Relaxed crystal structures

Cr8Re (I4/mmm), relaxed in r2SCAN:
{"group": "I4/mmm", "cell": {"a": 8.86, "c": 2.947}, "sites": [["Cr", "8h", 0.3317, 0.3317, 0], ["Cr", "8i", 0.3332, 0, 0], ["Re", "2a", 0, 0, 0]]}

Ta8Mn (I4/mmm), relaxed in r2SCAN:
{"group": "I4/mmm", "cell": {"a": 9.794, "c": 3.223}, "sites": [["Ta", "8h", 0.3412, 0.3412, 0], ["Ta", "8i", 0.3331, 0, 0], ["Mn", "2a", 0, 0, 0]]}
